Relaxed surfaces of Fe2Ir3 (R-3m)

Miller indices refer to the conventional cell with roughly a = 2.7 Å, c = 32.1 Å. A slab's termination, or an adsorbate's site, needn't be the most stable one. Unless it was free, the lattice is the bulk crystal's, which may come from another functional.

A (0001) slab (Fe2Ir3), relaxed in r2SCAN:
5
Lattice="2.6965 0 0 -1.3483 2.3352 0 0 0 22.743" pbc="T T F"
Ir 0 0 7.207
Fe 1.348 0.778 9.24
Ir 0 1.557 11.372
Fe 0 0 13.503
Ir 1.348 0.778 15.536

A (0001) slab with O added as an adsorbate (Fe14Ir21O, net moment 0.9 μB), relaxed in r2SCAN with the first 21 atoms held:
36
Lattice="-1.3483 7.0057 0 -6.7413 2.3352 0 0 0 22.743" pbc="T T F"
Ir 0 0 5.957
Ir -4.045 2.335 5.957
Ir -1.348 2.335 5.957
Ir -5.393 4.67 5.957
Ir -2.697 4.67 5.957
Ir -6.741 7.006 5.957
Ir -4.045 7.006 5.957
Fe -1.348 0.778 7.99
Fe -5.393 3.114 7.99
Fe -2.697 3.114 7.99
Fe -6.741 5.449 7.99
Fe -4.045 5.449 7.99
Fe -1.348 5.449 7.99
Fe -5.393 7.784 7.99
Ir -2.697 1.557 10.122
Ir -6.741 3.892 10.122
Ir -4.045 3.892 10.122
Ir -1.348 3.892 10.122
Ir -5.393 6.227 10.122
Ir -2.697 6.227 10.122
Ir -6.741 8.563 10.122
Fe -6.731 2.335 12.242
Fe -1.315 2.312 12.241
Fe -4.041 2.376 12.241
Fe -2.702 4.68 12.242
Fe -6.747 6.997 12.242
Fe -4.081 6.988 12.241
Fe -5.393 4.67 12.291
Ir -1.407 0.734 14.258
Ir -2.629 3.085 14.258
Ir -1.348 5.449 14.259
Ir -5.402 7.857 14.258
Ir -5.403 3.038 14.403
Ir -6.802 5.496 14.403
Ir -3.974 5.478 14.403
O -5.393 4.67 15.545

A (0001) slab with O added as an adsorbate (Fe14Ir21O, net moment 1 μB), relaxed in r2SCAN with the first 21 atoms held:
36
Lattice="-1.3483 7.0057 0 -6.7413 2.3352 0 0 0 22.743" pbc="T T F"
Ir 0 0 5.957
Ir -4.045 2.335 5.957
Ir -1.348 2.335 5.957
Ir -5.393 4.67 5.957
Ir -2.697 4.67 5.957
Ir -6.741 7.006 5.957
Ir -4.045 7.006 5.957
Fe -1.348 0.778 7.99
Fe -5.393 3.114 7.99
Fe -2.697 3.114 7.99
Fe -6.741 5.449 7.99
Fe -4.045 5.449 7.99
Fe -1.348 5.449 7.99
Fe -5.393 7.784 7.99
Ir -2.697 1.557 10.122
Ir -6.741 3.892 10.122
Ir -4.045 3.892 10.122
Ir -1.348 3.892 10.122
Ir -5.393 6.227 10.122
Ir -2.697 6.227 10.122
Ir -6.741 8.563 10.122
Fe -0.02 0.021 12.22
Fe -2.704 4.643 12.22
Fe -5.393 4.67 12.22
Fe -6.714 7.013 12.22
Fe -4.026 2.327 12.291
Fe -1.365 2.323 12.291
Fe -4.047 7.026 12.291
Ir -1.348 5.449 14.208
Ir -5.47 3.141 14.258
Ir -4.03 5.369 14.258
Ir -6.68 5.502 14.258
Ir -1.302 0.74 14.441
Ir -2.686 3.173 14.441
Ir -5.449 7.763 14.441
O -2.697 1.557 15.62
